Relaxed point defects in SnO7B4 (Pmn21)

Each is one defect in a periodic cell, named by the atoms that it adds and removes. Nearby atoms may have rearranged, and its site needn't be the most stable one. Unless it was free, the lattice is the bulk crystal's, which may come from another functional.

B in place of one O atom (B41O69Sn10, charge +4, atomic moments summing to 0.5 μB), loosely relaxed in r2SCAN:
120
Lattice="0 -4.4513 8.4731 0 8.9027 4.2365 -10.8724 -4.4513 0" pbc="T T T"
O -6.932 -3.37 1.509
O -8.544 -1.628 1.513
O -2.366 -1.629 1.481
O -3.931 1.082 1.512
O -9.315 -3.815 1.855
O -1.551 0.641 1.864
B -8.147 -3.008 2.114
B -2.722 1.447 2.12
B -1.354 -0.756 2.179
B -9.441 -0.731 2.188
B -1.433 3.726 2.189
Sn -5.409 -1.553 2.364
O -9.409 -5.402 3.623
O -7.863 -2.802 3.61
O -3.015 -2.778 3.598
O -9.629 -1.124 3.607
O -1.457 -0.955 3.625
O -7.827 1.705 3.583
O -3.017 1.657 3.609
O -1.248 3.331 3.608
O -9.406 3.453 3.616
O -3.051 6.16 3.581
O -5.428 -3.274 3.874
O -7.172 -0.579 3.925
O -5.453 1.148 3.862
O -3.713 3.878 3.933
O -5.418 5.628 3.873
O -3.855 -0.63 4.002
O -7.009 3.853 4.017
B -2.702 -1.437 4.234
B -8.155 3.044 4.214
B -2.722 7.498 4.211
B -4.087 -3.689 4.34
B -8.147 -1.507 4.265
B -6.804 0.778 4.328
B -2.734 2.947 4.267
B -0.003 3.023 4.296
B -6.753 5.232 4.343
B -4.076 5.242 4.327
B -6.738 -3.711 4.359
B -4.144 0.726 4.356
Sn -10.871 1.736 4.438
Sn -0.002 0.55 4.5
O -8.497 -6.104 5.721
O -6.919 -3.434 5.746
O -3.929 -3.438 5.739
O -8.493 -1.662 5.692
O -2.374 -1.653 5.724
O -6.937 1.042 5.727
O -3.961 1.017 5.742
O -8.506 2.818 5.717
O -2.388 2.789 5.692
O -0.004 3.316 5.714
O -3.943 5.511 5.731
O 0 -1.105 5.928
O 0.001 7.753 5.957
O -9.3 -3.852 6.114
O -1.543 -3.823 6.108
O -9.292 0.622 6.085
O -1.579 0.6 6.113
O -1.589 5.072 6.082
B -8.126 -3.039 6.34
B -2.733 -3.007 6.332
B -8.143 1.448 6.332
B -2.755 1.411 6.339
B -2.728 5.904 6.337
B -9.465 -0.741 6.382
B -9.515 3.693 6.413
B -1.414 3.708 6.382
B -9.508 -5.243 6.486
B -1.365 -0.791 6.486
Sn -5.429 -1.472 6.659
Sn -5.455 2.953 6.658
O -7.822 -7.237 7.835
O -7.845 -2.802 7.82
O -3.036 -2.789 7.838
O -9.452 -1.056 7.779
O -3.04 1.648 7.817
O -7.854 1.674 7.832
O -1.426 3.392 7.777
O -9.403 -5.487 7.87
O -1.467 -1.031 7.871
O -5.441 -3.234 8.127
O -5.447 1.181 8.111
O -7.056 -0.614 8.205
O -7.008 3.823 8.241
O -3.818 3.84 8.202
O -7.009 -5.068 8.257
O -3.873 -5.045 8.258
O -3.864 -0.627 8.252
B -8.164 -5.882 8.426
B -8.197 -1.446 8.413
B -2.702 -1.433 8.428
B -2.684 3.005 8.412
B -8.169 3.013 8.47
B -6.767 -3.674 8.58
B -4.108 -3.656 8.585
B -6.784 0.764 8.576
B -4.115 0.767 8.58
Sn -10.87 -7.592 8.716
Sn -10.871 1.113 8.724
Sn -0.004 1.487 8.677
O -8.54 -1.653 9.919
O -2.34 2.797 9.917
O -6.947 -3.397 9.973
O -2.325 -1.624 9.986
O -6.944 1.011 9.974
O -3.926 1.037 9.97
O -0.002 3.289 10.184
O -9.333 -3.836 10.413
O -9.331 0.631 10.351
O -1.539 0.62 10.415
B -8.139 -2.973 10.573
B -8.137 1.445 10.57
B -2.743 1.477 10.568
B -9.536 -0.765 10.668
B -1.342 3.686 10.665
Sn -5.459 -1.531 10.858
Sn -5.435 2.962 10.889
O -1.474 3.457 12.087

B in place of one O atom (B41O69Sn10, charge +2, atomic moments summing to 0.7 μB), loosely relaxed in r2SCAN:
120
Lattice="0 -4.4513 8.4731 0 8.9027 4.2365 -10.8724 -4.4513 0" pbc="T T T"
O -8.437 -1.667 1.538
O -2.435 -1.655 1.48
O -3.933 1.051 1.463
O -10.85 -1.183 1.763
O -9.193 -3.886 1.85
O -1.566 0.624 1.885
B -5.566 -3.227 2.022
B -2.724 1.443 2.087
B -1.337 -0.749 2.232
B -1.32 3.679 2.224
B -8.399 -2.897 2.267
Sn -5.514 -0.826 2.26
B -9.574 -0.7 2.272
O -5.488 -3.421 3.594
O -7.85 -2.805 3.573
O -3.096 -2.802 3.564
O -9.386 -0.99 3.649
O -1.512 -1.031 3.621
O -3.057 1.643 3.598
O -7.788 1.69 3.618
O -1.477 3.403 3.619
O -3.034 6.086 3.621
O -9.414 -5.508 3.654
O -9.353 3.437 3.658
O -5.381 5.587 3.758
O -5.435 1.209 3.907
O -7.007 -0.597 3.997
O -3.895 -0.616 3.989
O -3.845 3.82 4.015
B -2.73 -1.43 4.206
B -2.68 2.981 4.214
O -6.949 3.839 4.19
B -2.722 7.467 4.22
B -6.824 -3.761 4.272
B -4.078 -3.73 4.261
B -8.181 -1.391 4.251
B -4.093 0.769 4.347
B -8.156 3.028 4.279
B -4.078 5.213 4.255
B -6.774 0.799 4.362
B -6.59 5.217 4.476
Sn -0.02 5.97 4.532
Sn -0.033 1.453 4.588
O -6.902 -3.436 5.653
O -4.012 -3.417 5.65
O -8.493 -1.669 5.705
O -2.403 -1.662 5.693
O -2.377 2.758 5.715
O -4.108 5.49 5.737
O -8.458 -6.131 5.759
O -6.935 1.017 5.77
O -3.936 0.995 5.755
O -8.516 2.758 5.758
O -10.858 -5.681 6.019
O -0.022 3.266 5.995
O -0.009 7.717 6.007
O -9.284 -3.862 6.134
O -1.613 -3.838 6.097
O -9.322 0.6 6.13
O -1.548 0.597 6.128
O -1.686 5.05 6.076
B -8.119 -3.032 6.3
B -2.784 -3.015 6.283
B -1.324 -0.798 6.45
B -8.17 1.408 6.371
B -2.719 1.416 6.35
B -2.782 5.923 6.353
B -9.512 -5.253 6.484
B -9.566 -0.777 6.467
B -9.544 3.627 6.488
B -1.366 3.676 6.452
Sn -5.449 2.754 6.589
Sn -5.442 -1.428 6.659
O -7.806 -2.808 7.804
O -3.09 -2.804 7.787
O -1.493 -1.066 7.85
O -3.045 1.626 7.842
O -9.35 -5.537 7.889
O -9.386 -1.044 7.862
O -7.848 1.604 7.873
O -1.491 3.424 7.857
O -7.735 -7.285 7.974
O -5.449 -3.256 8.08
O -5.445 1.165 8.142
O -3.902 -5.08 8.216
O -6.996 -0.647 8.248
O -3.88 -0.638 8.238
O -7.055 3.778 8.2
O -3.857 3.796 8.208
O -6.981 -5.079 8.253
B -2.718 -1.456 8.446
B -8.124 -5.942 8.482
B -6.784 -3.661 8.54
B -4.11 -3.664 8.533
B -8.172 -1.45 8.452
B -8.197 2.964 8.478
B -2.697 2.993 8.452
B -6.786 0.737 8.609
B -4.093 0.75 8.591
Sn -0.054 -2.875 8.666
Sn 0 1.532 8.776
Sn -0.013 5.908 8.792
O -2.368 -1.658 9.939
O -6.952 -3.417 9.959
O -8.491 -1.641 9.963
O -6.928 0.965 10.019
O -3.926 0.993 9.988
O -2.38 2.781 9.956
O 0 3.275 10.261
O -9.314 -3.798 10.389
O -9.312 0.639 10.434
O -1.543 0.619 10.372
B -8.146 -2.974 10.588
B -8.117 1.404 10.626
B -2.711 1.424 10.566
B -9.54 -0.757 10.737
B -1.35 3.685 10.702
Sn -5.44 3.061 10.849
Sn -5.449 -1.312 10.938
O -1.514 3.443 12.106

B in place of one O atom (B41O69Sn10, charge -2, atomic moments summing to 0.6 μB), loosely relaxed in r2SCAN:
120
Lattice="0 -4.4513 8.4731 0 8.9027 4.2365 -10.8724 -4.4513 0" pbc="T T T"
O -2.398 -1.655 1.474
B -8.324 -1.575 1.532
O -3.916 1.032 1.503
O -0.012 3.317 1.817
O -1.545 0.619 1.901
O -9.316 -3.888 1.958
B -2.699 1.429 2.099
B -8.1 -3.064 2.163
Sn -5.909 -1.455 2.197
B -1.331 -0.766 2.217
B -1.343 3.7 2.246
B -9.49 -0.72 2.307
O -9.378 -5.558 3.62
O -3.063 -2.803 3.602
O -1.489 -1.05 3.615
O -7.782 1.638 3.593
O -3.047 1.66 3.602
O -9.36 3.413 3.623
O -1.518 3.461 3.647
O -3.078 6.113 3.598
O -7.836 -2.871 3.722
O -9.418 -0.972 3.772
O -5.455 -3.299 3.875
O -5.429 1.177 3.875
O -6.978 3.79 3.934
O -5.437 5.651 3.898
O -7 -0.655 4.029
O -3.856 -0.619 4.005
O -3.897 3.818 3.988
B -2.726 -1.429 4.199
B -8.146 2.983 4.203
B -2.72 3.006 4.227
B -2.719 7.476 4.226
B -4.116 -3.656 4.339
B -8.19 -1.456 4.279
B -6.752 0.748 4.345
B -4.089 0.735 4.345
B -6.766 5.17 4.333
B -4.11 5.217 4.343
B -6.767 -3.689 4.4
Sn -10.84 -2.905 4.51
Sn -0.003 5.925 4.55
O -8.475 -6.136 5.686
O -3.938 -3.414 5.744
O -2.368 -1.648 5.722
O -6.928 0.98 5.734
O -3.928 1.006 5.742
O -8.472 2.77 5.702
O -2.392 2.809 5.724
O -3.932 5.42 5.741
O -6.89 -3.431 5.797
O -8.468 -1.644 5.775
O -6.905 5.207 5.78
O -10.866 -5.633 5.96
O -0.001 3.258 6.029
O -0.003 7.667 6.001
O -9.281 -3.822 6.055
O -1.557 -3.822 6.123
O -9.317 0.629 6.141
O -1.549 0.641 6.121
O -1.559 5.088 6.14
B -2.72 -2.998 6.339
B -8.12 1.422 6.328
B -2.735 1.441 6.337
B -2.756 5.899 6.345
B -9.52 -5.214 6.398
B -8.123 -3.007 6.351
B -1.321 -0.75 6.449
B -9.54 -0.758 6.493
B -9.548 3.639 6.465
B -1.337 3.697 6.479
Sn -5.395 -1.397 6.639
Sn -5.461 3.211 6.683
O -9.337 -5.441 7.772
O -7.839 -2.792 7.842
O -3.031 -2.79 7.837
O -7.783 1.631 7.819
O -3.045 1.654 7.842
O -9.372 -0.991 7.888
O -1.467 -1 7.856
O -1.503 3.445 7.871
O -6.919 -5.003 8.013
O -5.419 -3.168 8.143
O -5.413 1.167 8.098
O -3.892 -5.053 8.231
O -6.975 -0.642 8.214
O -3.846 -0.629 8.23
O -3.876 3.834 8.248
O -6.99 3.8 8.278
B -8.084 -5.842 8.413
B -6.757 -3.659 8.514
B -8.161 -1.429 8.455
B -2.665 -1.443 8.454
B -8.157 2.96 8.453
B -2.703 3.01 8.457
B -4.095 -3.655 8.58
B -6.727 0.753 8.552
B -4.097 0.766 8.568
Sn -0.021 5.957 8.766
Sn -10.592 -7.247 8.855
Sn -10.84 -3.05 8.878
O -6.997 -3.506 9.937
O -6.904 0.99 9.946
O -8.457 -1.633 9.953
O -2.366 -1.641 9.961
O -3.929 0.992 9.974
O -2.391 2.804 9.957
O -10.869 -1.189 10.246
O -9.297 0.619 10.361
O -1.563 0.647 10.379
O -9.428 -3.678 10.526
B -8.168 -2.996 10.575
B -8.102 1.41 10.565
B -2.744 1.453 10.574
B -9.536 -0.759 10.703
B -1.327 3.698 10.71
Sn -5.405 -1.517 10.902
Sn -5.422 2.999 10.859
O -7.753 1.632 12.016
O -1.51 3.434 12.098

B in place of one Sn atom (B41O70Sn9, charge +1), loosely relaxed in r2SCAN:
120
Lattice="0 -4.4513 8.4731 0 8.9027 4.2365 -10.8724 -4.4513 0" pbc="T T T"
O -7.107 -3.574 1.476
O -8.437 -1.627 1.48
O -2.364 -1.593 1.464
O -3.757 0.867 1.484
O 0 2.908 1.832
O -9.637 -3.682 1.877
O -1.238 0.772 1.877
B 0 1.484 1.879
B -8.143 -2.927 2.097
B -2.718 1.517 2.097
B -9.451 -0.801 2.217
B -1.276 -0.828 2.203
B -1.431 3.655 2.218
Sn -5.403 -1.389 2.467
O -9.341 -5.369 3.584
O -7.843 -2.801 3.564
O -3.034 -2.776 3.579
O -9.338 -0.978 3.605
O -1.531 -0.913 3.584
O -7.859 1.625 3.579
O -3.026 1.65 3.567
O -9.409 3.418 3.6
O -1.54 3.478 3.605
O -3.038 6.075 3.577
O -5.44 1.194 3.844
O -5.433 -3.251 3.85
O -7.019 3.804 3.925
O -5.467 5.634 3.905
O -6.97 -0.634 4.021
O -3.904 -0.631 4.005
O -3.915 3.811 4.02
B -8.157 -1.435 4.221
B -2.697 -1.426 4.2
B -8.207 3.001 4.177
B -2.718 3.019 4.221
B -2.68 7.453 4.174
B -6.749 -3.693 4.325
B -4.102 -3.675 4.326
B -6.776 0.776 4.328
B -4.118 0.768 4.326
B -6.827 5.198 4.312
B -4.118 5.218 4.347
Sn -0.004 5.861 4.481
Sn -10.866 -3.081 4.743
O -8.51 -6.107 5.692
O -6.93 -3.429 5.715
O -3.937 -3.42 5.721
O -2.357 -1.652 5.691
O -8.491 -1.648 5.701
O -3.936 1.03 5.713
O -6.938 1.068 5.718
O -2.377 2.807 5.701
O -8.512 2.862 5.698
O -3.926 5.504 5.729
O -10.869 -5.605 5.965
O -10.87 -1.183 5.99
O -0.001 7.587 6.019
O -9.311 -3.816 6.122
O -1.557 -3.842 6.101
O -9.307 0.641 6.096
O -1.554 0.637 6.122
O -1.554 5.096 6.098
B -8.12 -2.999 6.328
B -2.721 -3.011 6.317
B -8.145 1.461 6.327
B -2.742 1.457 6.326
B -2.722 5.911 6.326
B -9.53 -0.747 6.446
B -9.599 3.628 6.44
B -1.334 3.708 6.447
B -9.544 -5.235 6.472
B -1.32 -0.783 6.473
Sn -5.415 -1.484 6.684
Sn -5.442 2.996 6.672
O -7.831 -7.253 7.806
O -7.789 -2.794 7.812
O -3.042 -2.802 7.806
O -9.366 -1.01 7.842
O -7.831 1.672 7.815
O -3.063 1.66 7.811
O -1.501 3.449 7.843
O -9.37 -5.454 7.851
O -1.49 -1.01 7.851
O -5.436 1.195 8.11
O -6.979 -5.092 8.2
O -3.855 -5.101 8.168
O -5.401 -3.265 8.173
O -6.995 -0.621 8.235
O -3.874 -0.634 8.197
O -6.969 3.819 8.246
O -3.873 3.836 8.231
B -8.178 -5.897 8.401
B -8.158 -1.445 8.44
B -2.685 -1.449 8.4
B -8.167 3.029 8.434
B -2.708 3.012 8.441
B -6.752 -3.709 8.578
B -4.044 -3.719 8.552
B -6.769 0.77 8.567
B -4.1 0.752 8.556
Sn -0.001 1.495 8.714
Sn -10.87 1.374 8.867
O -8.51 -1.686 9.931
O -2.364 2.765 9.929
O -6.976 -3.489 9.97
O -2.435 -1.63 9.954
O -6.941 1.015 9.964
O -3.909 0.968 9.959
O -0.002 3.26 10.186
O -9.383 -3.878 10.309
O -9.321 0.61 10.337
O -1.502 0.575 10.309
B -8.177 -3.039 10.544
B -2.708 1.415 10.545
B -8.155 1.44 10.554
B -9.558 -0.779 10.686
B -1.321 3.671 10.687
Sn -5.471 -1.389 10.933
Sn -5.438 2.978 10.906
O -1.469 3.406 12.072

Sn in place of one O atom (B40O69Sn11, charge +2), loosely relaxed in r2SCAN:
120
Lattice="0 -4.4513 8.4731 0 8.9027 4.2365 -10.8724 -4.4513 0" pbc="T T T"
O -6.819 -3.538 1.54
O -8.071 -1.595 1.538
O -2.359 -1.635 1.493
O -4.048 0.916 1.533
O -9.189 -3.78 1.89
O -1.681 0.669 1.889
B -7.98 -3.021 2.127
B -2.887 1.426 2.126
B -9.161 -0.761 2.166
B -1.712 3.688 2.166
B -1.394 -0.7 2.268
Sn -5.407 -1.408 2.439
O -7.755 -2.797 3.628
O -3.019 -2.778 3.618
O -9.282 -0.989 3.598
O -3.103 1.649 3.631
O -7.819 1.678 3.618
O -9.41 3.451 3.609
O -1.582 3.461 3.597
O -3.047 6.127 3.614
O -9.39 -5.417 3.663
O -1.486 -0.977 3.658
O -5.411 -3.259 3.913
O -5.442 1.214 3.919
O -5.42 5.648 3.873
O -3.881 -0.622 4.032
O -7.017 3.827 3.995
O -6.951 -0.613 4.056
O -3.912 3.832 4.05
B -2.715 -1.426 4.245
B -2.712 7.454 4.247
B -8.104 -1.445 4.255
B -8.158 3.003 4.251
B -2.76 3.003 4.257
B -6.733 -3.683 4.376
B -4.085 -3.67 4.353
B -6.75 0.787 4.384
B -4.125 0.774 4.381
B -6.72 5.199 4.358
B -4.114 5.232 4.371
Sn 0 5.233 4.375
Sn -0.001 1.251 4.614
O -8.485 -1.661 5.73
O -8.518 2.818 5.734
O -2.387 2.792 5.731
O -8.499 -6.085 5.752
O -6.933 -3.454 5.772
O -3.911 -3.441 5.754
O -2.373 -1.636 5.752
O -3.941 1.002 5.778
O -6.948 1.055 5.773
O -3.927 5.497 5.761
O 0.001 3.303 5.923
O 0 7.941 5.98
O -0.001 -1.181 6.076
O -9.316 0.607 6.125
O -1.559 5.06 6.133
O -9.329 -3.819 6.17
O -1.529 -3.797 6.158
O -1.545 0.636 6.166
B -2.719 5.905 6.35
B -8.124 -3.009 6.36
B -2.737 -2.994 6.364
B -2.752 1.445 6.365
B -8.164 1.459 6.351
B -9.52 -5.221 6.517
B -9.521 -0.776 6.452
B -1.356 -0.765 6.516
B -1.352 3.675 6.454
B -9.48 3.757 6.507
Sn -5.453 -1.414 6.629
Sn -5.457 3.052 6.655
O -7.808 -2.778 7.849
O -7.771 -7.239 7.865
O -9.305 -5.46 7.924
O -3.079 -2.784 7.866
O -9.415 -1.062 7.859
O -1.576 -0.989 7.923
O -7.876 1.674 7.857
O -3.073 1.669 7.851
O -1.455 3.379 7.859
O -5.42 -3.225 8.081
O -5.485 1.251 8.107
O -3.853 -5.073 8.217
O -6.93 -5.028 8.179
O -7.027 -0.587 8.197
O -3.961 -0.575 8.178
O -3.839 3.855 8.208
O -6.989 3.825 8.259
B -8.146 -1.429 8.442
B -2.723 3.014 8.444
B -8.026 -5.89 8.468
B -2.849 -1.428 8.465
B -8.162 3.03 8.482
Sn -10.871 -8.498 8.605
B -4.135 -3.695 8.581
B -6.723 -3.643 8.566
B -6.797 0.801 8.573
B -4.172 0.815 8.568
Sn -10.866 -2.758 8.674
Sn -0.001 5.986 8.795
Sn 0.001 -1.529 9.551
O -6.858 -3.37 9.973
O -8.468 -1.6 9.953
O -2.803 -1.591 10.012
O -6.953 1.018 9.979
O -4.015 1.083 9.974
O -2.396 2.846 9.955
O -10.868 -1.171 10.188
O -9.168 -3.811 10.338
O -1.701 0.636 10.334
O -9.333 0.657 10.396
B -8.062 -2.969 10.579
B -9.503 -0.757 10.629
B -8.126 1.459 10.601
B -2.803 1.48 10.576
B -1.361 3.692 10.628
Sn -5.436 -1.419 10.901
Sn -5.426 3.021 10.868
O -1.457 3.451 12.082

Sn in place of one O atom (B40O69Sn11, charge +4), loosely relaxed in r2SCAN:
120
Lattice="0 -4.4513 8.4731 0 8.9027 4.2365 -10.8724 -4.4513 0" pbc="T T T"
O -6.878 -3.447 1.534
O -2.363 -1.653 1.495
O -8.364 -1.62 1.517
O -3.994 1.013 1.529
O -9.246 -3.829 1.884
O -1.626 0.621 1.887
B -8.066 -3.057 2.146
B -2.805 1.397 2.145
B -1.383 -0.758 2.263
B -9.016 -0.637 2.323
B -1.85 3.815 2.324
Sn -5.384 -1.473 2.426
O -7.801 -2.809 3.628
O -3.029 -2.792 3.608
O -9.306 -0.975 3.612
O -3.065 1.644 3.629
O -7.817 1.696 3.608
O -9.412 3.466 3.616
O -1.558 3.474 3.613
O -3.053 6.147 3.608
O -9.399 -5.455 3.651
O -1.471 -1.013 3.651
O -5.422 -3.262 3.901
O -5.436 1.202 3.91
O -5.428 5.649 3.886
O -6.978 -0.621 4.024
O -3.87 -0.629 4.004
O -7.022 3.848 4.016
O -3.883 3.835 4.027
B -2.713 -1.441 4.227
B -2.719 7.471 4.25
B -4.093 -3.68 4.35
B -8.106 -1.468 4.275
B -8.158 3.017 4.253
B -2.759 2.984 4.278
B -6.739 -3.7 4.366
B -6.745 0.772 4.374
B -4.124 0.754 4.37
B -6.735 5.222 4.363
B -4.122 5.23 4.367
Sn 0.001 1.275 4.525
Sn 0 5.455 4.483
O -8.492 -6.081 5.728
O -3.919 -3.438 5.749
O -8.478 -1.656 5.728
O -2.378 -1.631 5.729
O -8.511 2.798 5.731
O -2.393 2.795 5.729
O -6.929 -3.456 5.763
O -6.944 1.027 5.761
O -3.939 0.988 5.767
O -3.935 5.486 5.758
O -0.001 3.271 5.938
O 0.001 -1.183 6.04
O 0 7.843 5.957
O -9.328 -3.811 6.116
O -1.538 -3.794 6.143
O -9.325 0.606 6.121
O -1.541 0.642 6.116
O -1.554 5.056 6.123
B -8.12 -3.015 6.348
B -2.736 -2.997 6.347
B -8.148 1.442 6.348
B -2.729 5.892 6.349
B -9.511 -5.206 6.42
B -9.53 -0.781 6.43
B -1.359 -0.752 6.42
B -2.754 1.436 6.352
B -1.345 3.667 6.431
B -9.49 3.696 6.498
Sn -5.458 -1.441 6.623
Sn -5.459 3.013 6.645
O -7.816 -2.793 7.845
O -7.861 1.659 7.844
O -3.062 1.654 7.845
O -7.793 -7.22 7.855
O -9.295 -5.423 7.859
O -3.06 -2.77 7.858
O -9.415 -1.063 7.851
O -1.579 -0.96 7.86
O -1.459 3.383 7.852
O -5.419 -3.228 8.095
O -5.472 1.233 8.102
O -3.852 -5.051 8.248
O -7.023 -0.601 8.204
O -6.995 3.82 8.24
O -3.85 3.841 8.212
O -6.934 -5.042 8.261
O -3.949 -0.595 8.251
B -8.037 -5.881 8.436
B -8.136 -1.437 8.439
B -2.836 -1.425 8.432
B -2.737 3.007 8.44
B -8.158 3.014 8.461
Sn -0.004 -4.04 8.645
B -4.124 -3.673 8.591
B -6.72 -3.637 8.584
Sn -10.87 -2.61 8.564
B -6.788 0.79 8.572
B -4.166 0.814 8.58
Sn -10.868 1.5 8.762
Sn -10.871 -5.773 9.162
O -6.858 -3.337 9.983
O -8.481 -1.605 9.951
O -2.508 -1.615 9.989
O -6.945 1.022 9.977
O -4.015 1.108 9.98
O -2.389 2.844 9.952
O -10.87 -1.158 10.188
O -9.166 -3.82 10.355
O -1.704 0.634 10.359
O -9.327 0.659 10.383
B -8.056 -2.922 10.583
B -9.507 -0.743 10.639
B -8.127 1.456 10.582
B -2.817 1.528 10.582
B -1.362 3.706 10.637
Sn -5.462 -1.441 10.913
Sn -5.425 3.014 10.875
O -1.461 3.465 12.088

Sn in place of one O atom (B40O69Sn11, charge -2), loosely relaxed in r2SCAN:
120
Lattice="0 -4.4513 8.4731 0 8.9027 4.2365 -10.8724 -4.4513 0" pbc="T T T"
O -6.735 -3.449 1.532
O -2.361 -1.689 1.455
O -8.085 -1.578 1.545
O -4.134 1.02 1.519
O -10.87 -5.304 1.694
O -9.022 -3.85 1.786
O -1.85 0.594 1.78
Sn -0.007 2.702 1.998
B -7.946 -3.011 2.11
B -2.916 1.441 2.101
B -1.366 -0.698 2.182
B -9.097 -0.676 2.298
B -1.771 3.783 2.297
Sn -5.361 -1.428 2.403
O -9.382 -5.399 3.593
O -7.748 -2.774 3.634
O -3.029 -2.775 3.591
O -1.482 -0.968 3.588
O -7.702 1.661 3.584
O -3.08 1.678 3.639
O -9.352 3.344 3.583
O -3.152 6.112 3.583
O -8.946 -0.675 3.733
O -1.912 3.789 3.736
O -5.455 5.697 3.842
O -5.416 -3.265 3.861
O -5.388 1.248 3.901
O -3.848 -0.606 4.016
O -7.006 3.85 4.022
B -2.664 -1.423 4.212
O -6.708 -0.671 4.157
B -8.158 2.983 4.219
O -4.146 3.78 4.16
B -2.716 7.437 4.218
B -4.092 -3.661 4.327
B -7.954 -1.4 4.331
B -2.897 3.054 4.337
B -6.735 5.23 4.345
Sn 0.001 5.197 4.336
B -6.738 -3.677 4.362
B -6.667 0.784 4.376
B -4.088 0.783 4.37
Sn -0.003 1.063 4.428
B -4.185 5.238 4.359
O -8.509 -6.105 5.717
O -3.967 -3.395 5.726
O -2.367 -1.653 5.716
O -8.513 2.765 5.694
O -3.946 5.493 5.748
O -6.877 -3.427 5.76
O -8.423 -1.66 5.761
O -6.925 1.044 5.758
O -3.975 1.012 5.775
O -2.441 2.793 5.767
O -10.871 -1.111 5.906
O -1.642 -3.846 6.102
O -0.002 -1.155 6.133
O -9.3 0.599 6.113
O -1.57 5.052 6.123
O -9.231 -3.845 6.161
O -1.629 0.612 6.173
B -2.763 -2.985 6.324
B -8.165 1.451 6.314
B -2.709 5.898 6.315
B -8.099 -3.023 6.365
B -2.767 1.428 6.381
B -9.502 3.76 6.42
B -9.521 -5.219 6.505
B -9.523 -0.785 6.46
B -1.353 -0.764 6.507
B -1.348 3.664 6.465
Sn -5.446 -1.378 6.635
Sn -5.47 3.075 6.654
O -7.788 -2.777 7.849
O -7.871 1.677 7.831
O -7.776 -7.231 7.856
O -9.262 -5.452 7.906
O -3.103 -2.771 7.852
O -9.391 -1.01 7.856
O -1.621 -0.994 7.906
O -3.095 1.673 7.858
O -1.48 3.434 7.86
O -5.423 -3.224 8.026
O -5.494 1.256 8.053
O -3.881 -5.056 8.249
O -6.909 -5.027 8.199
O -7.015 -0.581 8.21
O -3.985 -0.565 8.213
O -3.859 3.858 8.215
O -7.004 3.835 8.257
Sn -10.869 -7.941 8.517
B -8.044 -5.873 8.474
B -6.712 -3.627 8.545
B -8.177 -1.426 8.452
B -2.839 -1.411 8.474
B -6.798 0.815 8.548
B -8.207 3.031 8.451
B -2.696 3.02 8.455
B -4.148 -3.667 8.569
B -4.192 0.837 8.554
Sn -10.871 0.937 8.814
Sn 0 0.661 8.863
O -6.788 -3.35 9.949
O -8.424 -1.608 9.94
O -2.451 2.848 9.945
O -2.782 -1.573 10.02
O -6.902 1.073 9.956
O -4.104 1.124 9.955
O -0.001 3.4 10.181
O -9.065 -3.785 10.3
O -9.225 0.599 10.338
O -1.821 0.667 10.287
B -2.886 1.531 10.548
B -7.992 -2.928 10.55
B -8.109 1.464 10.56
B -9.518 -0.797 10.693
B -1.355 3.66 10.694
Sn -5.463 -1.406 10.877
Sn -5.437 3.076 10.868
O -1.525 3.36 12.059
